Relaxed structures from a DFT study of the gas-phase protolysis Ir(acac)(CO)2 + HCOOH → Ir(HCOO)(CO)2 + Hacac; Hacac: acetylacetone (enol), acac: acetylacetonate

They can include metastable forms and fragments. Learned potentials proposed many of the starting structures.

The reactants' complex (8 C, 9 H, 1 Ir and 6 O atoms, singlet), relaxed in ωB97X-D3(BJ):
24
pbc="F F F"
Ir -0.353 1.891 -0.566
C 0.117 -2.441 -0.351
H -0.231 -2.621 -1.38
H 1.218 -2.495 -0.357
H -0.285 -3.215 0.315
C -0.29 -1.061 0.08
O 0.03 -0.122 -0.745
C -0.944 -0.871 1.298
H -1.15 -1.758 1.895
C -1.335 0.372 1.828
C -1.997 0.435 3.179
H -1.38 1.055 3.848
H -2.972 0.935 3.078
H -2.135 -0.558 3.625
O -1.179 1.501 1.26
C 0.366 2.273 -2.229
O 0.792 2.534 -3.257
C -0.716 3.688 -0.345
O -0.949 4.796 -0.188
O 3.242 -1.478 -1.133
C 3.073 -1.003 -2.229
H 3.851 -0.984 -3.019
O 1.95 -0.44 -2.667
H 1.277 -0.431 -1.939
